Relaxed structures from a DFT study of gaseous Y(iPr-fmd)2; name: bis(N,N'-diisopropylformamidinato)yttrium

They can include metastable forms and fragments. An ion may have rearranged or come apart. Learned potentials proposed many of the starting structures.

The neutral form of Y(iPr-fmd)2 (14 C, 30 H, 4 N and 1 Y atoms, doublet), relaxed in ωB97X-D3(BJ):
49
pbc="F F F"
Y 0.612 0.516 -0.564
C -2.731 2.059 1.709
C -1.444 2.818 1.372
C -1.659 3.807 0.227
N -0.385 1.885 1.019
C 0.53 1.56 1.917
N 1.447 0.66 1.618
C 2.471 0.323 2.595
C 2.315 -1.132 3.044
C 3.86 0.577 2.008
H -3.548 2.752 1.969
H -2.571 1.377 2.558
H -3.051 1.454 0.845
H -1.135 3.389 2.271
H -2.455 4.53 0.468
H -0.733 4.361 0.01
H -1.954 3.269 -0.689
H 0.529 2.046 2.915
H 2.345 0.973 3.484
H 2.445 -1.81 2.186
H 1.314 -1.307 3.467
H 3.068 -1.396 3.805
H 4.651 0.329 2.734
H 3.973 1.631 1.711
H 4.013 -0.043 1.109
C 0.563 -3.752 0.19
C 1.133 -3.055 -1.049
C 2.658 -2.969 -0.993
N 0.578 -1.717 -1.181
C -0.473 -1.517 -1.959
N -1.032 -0.323 -2.006
C -2.155 -0.088 -2.902
C -1.763 0.91 -3.993
C -3.364 0.405 -2.105
H -0.532 -3.839 0.119
H 0.985 -4.763 0.311
H 0.797 -3.167 1.094
H 0.852 -3.651 -1.94
H 3.055 -2.487 -1.899
H 2.972 -2.368 -0.123
H 3.111 -3.968 -0.897
H -0.882 -2.349 -2.569
H -2.429 -1.045 -3.389
H -0.91 0.535 -4.579
H -2.604 1.1 -4.679
H -1.462 1.87 -3.541
H -3.129 1.364 -1.615
H -4.234 0.563 -2.762
H -3.641 -0.318 -1.323

The cation of Y(iPr-fmd)2 (14 C, 30 H, 4 N and 1 Y atoms, charge +1, singlet), relaxed in ωB97X-D3(BJ):
49
pbc="F F F"
Y 0.011 -0.013 0.006
C 2.067 3.699 0.277
C 2.38 2.444 1.091
C 3.61 1.709 0.561
N 1.231 1.535 1.067
C 0.466 1.382 2.143
N -0.568 0.549 2.099
C -1.43 0.372 3.271
C -2.741 1.131 3.077
C -1.661 -1.12 3.5
H 2.919 4.396 0.289
H 1.188 4.224 0.681
H 1.86 3.436 -0.774
H 2.57 2.74 2.139
H 4.495 2.363 0.571
H 3.834 0.819 1.169
H 3.446 1.388 -0.483
H 0.698 1.933 3.073
H -0.908 0.787 4.154
H -3.283 0.747 2.196
H -2.558 2.206 2.927
H -3.396 1.014 3.954
H -2.298 -1.29 4.38
H -0.708 -1.65 3.659
H -2.171 -1.569 2.629
C 0.447 -4.228 -0.468
C 1.152 -3.152 -1.292
C 2.606 -2.963 -0.864
N 0.443 -1.876 -1.158
C -0.31 -1.413 -2.151
N -0.942 -0.253 -2.008
C -1.781 0.275 -3.088
C -1.42 1.739 -3.33
C -3.257 0.1 -2.735
H -0.594 -4.361 -0.798
H 0.964 -5.196 -0.563
H 0.438 -3.953 0.6
H 1.134 -3.452 -2.356
H 3.105 -2.198 -1.479
H 2.658 -2.65 0.194
H 3.17 -3.902 -0.959
H -0.396 -1.982 -3.095
H -1.567 -0.298 -4.009
H -0.359 1.847 -3.604
H -2.028 2.166 -4.142
H -1.611 2.339 -2.423
H -3.502 0.654 -1.813
H -3.901 0.485 -3.541
H -3.503 -0.961 -2.576

The anion of Y(iPr-fmd)2 (14 C, 30 H, 4 N and 1 Y atoms, charge -1, singlet), relaxed in ωB97X-D3(BJ):
49
pbc="F F F"
Y 0.888 0.865 -0.771
C -2.74 0.217 1.311
C -1.78 1.337 1.725
C -2.29 2.704 1.26
N -0.464 1.083 1.181
C 0.565 0.897 1.974
N 1.742 0.635 1.442
C 2.905 0.505 2.3
C 3.686 -0.758 1.931
C 3.793 1.75 2.2
H -3.766 0.412 1.668
H -2.405 -0.75 1.716
H -2.756 0.132 0.213
H -1.72 1.349 2.835
H -3.301 2.91 1.653
H -1.61 3.504 1.589
H -2.327 2.737 0.16
H 0.448 0.962 3.081
H 2.564 0.408 3.354
H 3.988 -0.709 0.872
H 3.065 -1.657 2.068
H 4.594 -0.861 2.549
H 4.682 1.661 2.849
H 3.231 2.652 2.491
H 4.125 1.889 1.158
C 0.025 -2.86 1.048
C 0.315 -2.761 -0.453
C 1.73 -3.247 -0.778
N 0.14 -1.396 -0.9
C -0.769 -1.095 -1.797
N -0.921 0.165 -2.154
C -1.866 0.505 -3.201
C -1.133 0.836 -4.505
C -2.743 1.675 -2.751
H -1.019 -2.583 1.26
H 0.202 -3.881 1.427
H 0.675 -2.16 1.596
H -0.408 -3.415 -0.989
H 1.917 -3.201 -1.861
H 2.472 -2.597 -0.289
H 1.887 -4.284 -0.432
H -1.402 -1.891 -2.253
H -2.524 -0.372 -3.388
H -0.524 -0.019 -4.836
H -1.844 1.098 -5.308
H -0.45 1.686 -4.344
H -2.106 2.541 -2.507
H -3.45 1.974 -3.544
H -3.319 1.41 -1.85
